Relaxed structures from a DFT study of a free-standing 0.69 nm thick (111) film of Al (Fm-3m); 3 atomic layers

They can include metastable forms, forms that only their symmetry keeps from distorting, and reference structures, such as a clean host or a free molecule. Many lattices were held, and may come from another functional.

A film (3 Al atoms), relaxed in PBEsol:
3
Lattice="2.8202 0 0 1.4101 2.4424 0 0 0 19.6" pbc="T T F"
Al 2.82 1.628 7.507
Al 1.41 0.814 9.8
Al 0 0 12.093

A film (3 Al atoms), relaxed in r2SCAN:
3
Lattice="2.8202 0 0 1.4101 2.4424 0 0 0 19.6" pbc="T T F"
Al 2.82 1.628 7.513
Al 1.41 0.814 9.8
Al 0 0 12.087
